Relaxed structures: Pmn21 Cu2CdSiS4(010) on P-1 Te3SeO8(001)

2 cells of Cu2CdSiS4(010) on 3 of Te3SeO8(001), with [10-1] along [110]; the film is strained by +3.8% and −4.6% in the plane and +1.1% along its normal. The learned potential PET-MAD placed the film on the substrate, for up to three pairs of terminations. DFT then relaxed up to 6 Å on each side of the interface, with the rest of the substrate held and the rest of the film rigid, and the same atoms of each slab alone.

The interface (16 Cd, 32 Cu, 96 O, 64 S, 12 Se, 16 Si and 36 Te atoms), relaxed in r2SCAN+rVV10:
272
Lattice="7.1945 6.4616 0 -7.2652 6.4616 0 0 0 60.48" pbc="T T F"
O -5.467 7.445 6.865
O -0.647 7.445 6.865
O 4.173 7.445 6.865
Se -1.789 2.131 7.136
Se -4.235 8.593 7.136
Se 0.585 8.593 7.136
O -2.673 3.495 7.694
O 2.147 3.495 7.694
O -0.298 9.957 7.694
Te -6.501 6.082 8.223
Te -1.681 6.082 8.223
Te 3.139 6.082 8.223
O -4.908 5.043 8.266
O -0.088 5.043 8.266
O 4.732 5.043 8.266
O -1.019 1.571 8.538
O -3.465 8.032 8.538
O 1.355 8.032 8.538
Te -3.919 3.761 9.514
Te 0.901 3.761 9.514
Te -1.545 10.222 9.514
O -5.982 7.267 9.658
O -1.162 7.267 9.658
O 3.658 7.267 9.658
O -2.637 5.163 9.774
O 2.183 5.163 9.774
O -0.263 11.625 9.774
O -2.482 2.853 10.916
O 2.338 2.853 10.916
Te -4.441 7.464 10.868
Te 0.379 7.464 10.868
Te 5.199 7.464 10.868
O -0.107 9.314 10.916
O -4.779 4.709 11.085
O 0.04 4.709 11.085
O 4.86 4.709 11.085
O -5.572 6.943 12.336
O -0.752 6.943 12.336
O 4.068 6.943 12.336
O -0.581 2.311 12.459
Te -1.088 4.142 12.538
Te 3.732 4.142 12.538
O -3.027 8.773 12.459
O 1.793 8.773 12.459
Te 1.287 10.604 12.538
O -2.908 6.478 13.624
O 1.912 6.478 13.624
O 6.732 6.478 13.624
O -4.37 4.356 13.724
O 0.45 4.356 13.724
O -1.995 10.817 13.724
Te 0.82 1.391 13.893
Te -1.626 7.853 13.893
Te 3.194 7.853 13.893
O -2.06 3.561 14.85
O 2.76 3.561 14.85
O 0.315 10.023 14.85
Te -3.853 5.529 15.15
Te 0.967 5.529 15.15
Te 5.787 5.529 15.15
O -5.448 6.553 15.099
O -0.628 6.553 15.099
O 4.191 6.553 15.099
O -0.425 1.631 15.734
O -2.871 8.092 15.734
O 1.949 8.092 15.734
Se -1.323 3.005 16.285
Se -3.768 9.466 16.285
Se 1.052 9.466 16.285
O -0.074 4.161 16.529
O -2.519 10.622 16.529
O 2.301 10.622 16.529
O -2.829 5.749 18.038
O 1.991 5.749 18.038
O -0.454 12.21 18.038
Se -6.4 6.904 18.282
Se -1.58 6.904 18.282
Se 3.24 6.904 18.282
O -0.032 1.817 18.833
O -2.477 8.279 18.833
O 2.343 8.279 18.833
Te -3.87 4.381 19.417
Te 0.95 4.381 19.417
Te -1.495 10.842 19.417
O -2.274 3.357 19.467
O 2.546 3.357 19.467
O 0.101 9.818 19.467
O -5.663 6.348 19.716
O -0.843 6.348 19.716
O 3.977 6.348 19.716
Te -1.277 2.057 20.673
Te -3.722 8.518 20.673
Te 1.098 8.518 20.673
O -3.353 5.554 20.842
O 1.467 5.554 20.842
O -0.978 12.015 20.842
O 0.006 3.431 20.942
O -2.44 9.893 20.942
O 2.38 9.893 20.942
Te -1.815 5.767 22.028
Te 3.005 5.767 22.028
Te 0.56 12.229 22.028
O 0.124 1.137 22.107
O -2.321 7.598 22.107
O 2.499 7.598 22.107
O -2.15 2.966 22.23
O 2.67 2.966 22.23
O 0.224 9.428 22.23
O -2.932 5.184 23.459
O 1.874 5.223 23.479
O -0.579 11.685 23.483
O -5.213 7.071 23.623
O 4.411 7.053 23.642
Te 1.54 2.445 23.691
O -0.416 7.069 23.65
Te -0.896 8.922 23.694
Te 3.925 8.901 23.689
O -5.074 4.772 24.746
O 4.562 4.733 24.828
O -0.272 4.759 24.785
O -1.753 2.65 24.913
O -4.207 9.116 24.923
O 0.647 9.145 24.865
Te -3.79 6.163 25.012
Te 1.001 6.18 25.033
Te 5.837 6.155 25.06
O 0.564 1.886 25.953
O -1.892 8.46 26.014
O 2.926 8.373 26.062
Te -1.223 3.877 26.305
Te 3.572 3.867 26.324
O -2.84 4.841 26.255
O 1.977 4.873 26.254
Te 1.186 10.319 26.306
O -0.409 11.358 26.275
O -4.994 6.439 26.761
O -0.337 6.426 26.756
O 4.516 6.39 26.817
Se 1.249 1.226 27.363
Se -1.112 7.832 27.387
Se 3.651 7.735 27.452
O 0.213 8.892 27.587
O -2.29 2.396 27.787
O 2.375 2.421 27.833
S -1.784 5.044 29.668
S 5.417 4.985 29.695
S 1.551 5.088 29.659
S 1.513 11.442 29.698
Cu -1.879 2.807 29.919
Cu 1.71 2.882 29.983
Cu 1.609 9.325 30.351
Cu -1.894 9.356 30.406
S -0.085 1.518 30.477
S -0.144 7.973 30.597
Si -0.12 5.798 30.74
Si -0.17 12.268 30.701
Cd -3.726 5.879 31.019
Cd 3.478 5.875 31.064
S -3.803 8.433 31.102
S 3.529 8.44 31.08
Cd -0.102 2.691 32.74
S -0.128 5.23 32.813
S -0.165 11.759 32.801
Cd -0.141 9.22 32.878
Si 3.492 9.066 33.138
Si -3.775 9.054 33.157
S -3.74 4.743 33.286
S 3.492 4.731 33.315
Cu -5.561 5.937 34.068
Cu -1.92 5.935 34.063
Cu 1.661 5.934 34.062
Cu 5.306 5.951 34.07
S 1.813 1.763 34.169
S -2.09 8.218 34.172
S 1.814 8.219 34.16
S 5.168 8.238 34.16
S -1.789 5 36.18
S 1.53 4.987 36.174
S 5.441 5 36.18
S 1.494 11.448 36.174
Cu -1.933 2.706 36.275
Cu 1.71 2.688 36.279
Cu 1.675 9.149 36.279
Cu -1.968 9.168 36.275
S -0.106 1.524 37.067
S -0.141 7.985 37.067
Si -0.125 5.841 37.223
Si -0.16 12.303 37.223
Cd -3.755 5.923 37.501
Cd 3.475 5.923 37.501
S -3.755 8.476 37.538
S 3.475 8.476 37.538
Cd -0.116 2.689 39.321
S -0.126 5.244 39.28
Cd -0.152 9.15 39.321
S -0.162 11.706 39.28
Si -3.756 9.072 39.596
Si 3.474 9.072 39.596
S -3.741 4.753 39.753
S 3.489 4.753 39.753
Cu -5.569 5.933 40.543
Cu -1.928 5.923 40.541
Cu 1.661 5.933 40.543
Cu 5.302 5.923 40.541
S 1.849 1.765 40.641
S -2.101 8.221 40.646
S 1.813 8.227 40.641
S 5.129 8.221 40.646
S -1.789 5 42.662
S 1.53 4.987 42.656
S 5.441 5 42.662
S 1.494 11.448 42.656
Cu -1.933 2.706 42.758
Cu 1.71 2.688 42.762
Cu 1.675 9.149 42.762
Cu -1.968 9.168 42.758
S -0.106 1.524 43.549
S -0.141 7.985 43.549
Si -0.125 5.841 43.705
Si -0.16 12.303 43.705
Cd -3.755 5.923 43.983
Cd 3.475 5.923 43.983
S -3.755 8.476 44.021
S 3.475 8.476 44.021
Cd -0.116 2.689 45.804
S -0.126 5.244 45.762
Cd -0.152 9.15 45.804
S -0.162 11.706 45.762
Si -3.756 9.072 46.078
Si 3.474 9.072 46.078
S -3.741 4.753 46.235
S 3.489 4.753 46.235
Cu -5.569 5.933 47.025
Cu -1.928 5.923 47.023
Cu 1.661 5.933 47.025
Cu 5.302 5.923 47.023
S 1.849 1.765 47.123
S -2.101 8.221 47.129
S 1.813 8.227 47.123
S 5.129 8.221 47.129
S -1.819 4.989 49.13
S 1.573 4.994 49.129
S 5.411 4.989 49.13
S 1.537 11.456 49.129
Cu -1.942 2.699 49.24
Cu 1.732 2.701 49.242
Cu -1.978 9.161 49.24
Cu 1.696 9.163 49.242
S -0.103 1.506 49.967
S -0.139 7.968 49.967
Si -0.125 5.83 50.117
Si -0.16 12.291 50.117
Cd -3.739 5.94 50.55
Cd 3.491 5.94 50.55
S -3.756 8.513 50.52
S 3.473 8.513 50.52
S -0.123 5.188 52.16
S -0.158 11.649 52.16
Cd -0.099 2.604 52.262
Cd -0.134 9.066 52.262
Si -3.756 9.037 52.625
Si 3.474 9.037 52.625
S -3.733 4.734 52.932
S 3.497 4.734 52.932
Cu -5.473 6.133 52.912
Cu -1.999 6.143 52.902
Cu 1.757 6.133 52.912
Cu 5.231 6.143 52.902
S 1.837 1.76 53.634
S -2.078 8.229 53.631
S 1.801 8.221 53.634
S 5.152 8.229 53.631

The strained slab of Pmn21 Cu2CdSiS4(010) alone (16 Cd, 32 Cu, 64 S and 16 Si atoms), relaxed in r2SCAN+rVV10:
128
Lattice="7.1945 6.4616 0 -7.2652 6.4616 0 0 0 38.4" pbc="T T F"
S -1.815 4.979 7.218
S 1.55 4.988 7.22
S 5.415 4.98 7.219
S 1.515 11.449 7.221
S -0.112 1.487 7.934
Cu -1.846 2.878 7.916
Cu 1.616 2.888 7.919
S -0.148 7.949 7.933
Cu -1.881 9.34 7.916
Cu 1.579 9.349 7.919
Si -0.135 5.777 8.234
Si -0.171 12.239 8.235
Cd -3.745 5.842 8.587
Cd 3.485 5.842 8.587
S -3.767 8.407 8.674
S 3.463 8.407 8.674
Cd -0.115 2.698 10.295
S -0.137 5.264 10.334
Cd -0.15 9.16 10.294
S -0.172 11.725 10.335
Si -3.768 9.051 10.724
Si 3.462 9.051 10.724
S -3.748 4.727 10.864
S 3.482 4.727 10.864
Cu -5.584 5.925 11.612
Cu -1.919 5.932 11.612
Cu 1.646 5.925 11.612
Cu 5.311 5.932 11.613
S 1.804 1.754 11.713
S -2.07 8.222 11.712
S 1.768 8.215 11.712
S 5.16 8.221 11.713
S -1.801 4.99 13.728
S 1.518 4.977 13.722
S 5.429 4.99 13.728
S 1.483 11.438 13.722
Cu -1.945 2.696 13.824
Cu 1.698 2.678 13.828
Cu 1.663 9.139 13.828
Cu -1.98 9.158 13.824
S -0.117 1.514 14.615
S -0.153 7.975 14.615
Si -0.137 5.831 14.771
Si -0.172 12.293 14.771
Cd -3.767 5.913 15.05
Cd 3.463 5.913 15.05
S -3.767 8.466 15.087
S 3.463 8.466 15.087
S -0.138 5.234 16.828
S -0.174 11.696 16.828
Cd -0.128 2.678 16.87
Cd -0.163 9.14 16.87
Si -3.768 9.062 17.145
Si 3.462 9.062 17.145
S -3.753 4.742 17.301
S 3.477 4.742 17.301
Cu -5.581 5.923 18.091
Cu -1.939 5.913 18.089
Cu 1.649 5.923 18.091
Cu 5.29 5.913 18.089
S 1.837 1.755 18.189
S -2.113 8.211 18.195
S 1.802 8.216 18.189
S 5.117 8.211 18.195
S -1.801 4.99 20.211
S 1.518 4.977 20.204
S 5.429 4.99 20.211
S 1.483 11.438 20.204
Cu -1.945 2.696 20.306
Cu 1.698 2.678 20.31
Cu 1.663 9.139 20.31
Cu -1.98 9.158 20.306
S -0.117 1.514 21.097
S -0.153 7.975 21.097
Si -0.137 5.831 21.253
Si -0.172 12.293 21.253
Cd -3.767 5.913 21.532
Cd 3.463 5.913 21.532
S -3.767 8.466 21.569
S 3.463 8.466 21.569
S -0.138 5.234 23.311
S -0.174 11.696 23.311
Cd -0.128 2.678 23.352
Cd -0.163 9.14 23.352
Si -3.768 9.062 23.627
Si 3.462 9.062 23.627
S -3.753 4.742 23.784
S 3.477 4.742 23.784
Cu -5.581 5.923 24.573
Cu -1.939 5.913 24.572
Cu 1.649 5.923 24.573
Cu 5.29 5.913 24.572
S 1.837 1.755 24.672
S -2.113 8.211 24.677
S 1.802 8.216 24.672
S 5.117 8.211 24.677
S -1.831 4.979 26.678
S 1.561 4.984 26.678
S 5.399 4.979 26.678
S 1.525 11.445 26.678
Cu -1.954 2.689 26.789
Cu 1.72 2.691 26.79
Cu -1.99 9.151 26.789
Cu 1.684 9.152 26.79
S -0.115 1.496 27.515
S -0.151 7.958 27.515
Si -0.137 5.819 27.665
Si -0.172 12.281 27.665
Cd -3.751 5.93 28.098
Cd 3.479 5.93 28.098
S -3.768 8.503 28.069
S 3.462 8.503 28.069
S -0.135 5.178 29.709
S -0.17 11.639 29.709
Cd -0.111 2.594 29.81
Cd -0.146 9.056 29.81
Si -3.768 9.027 30.174
Si 3.462 9.027 30.174
S -3.745 4.724 30.481
S 3.485 4.724 30.481
Cu -5.485 6.123 30.461
Cu -2.011 6.133 30.451
Cu 1.745 6.123 30.461
Cu 5.219 6.133 30.451
S 1.825 1.75 31.183
S -2.09 8.219 31.18
S 1.789 8.211 31.183
S 5.14 8.219 31.18
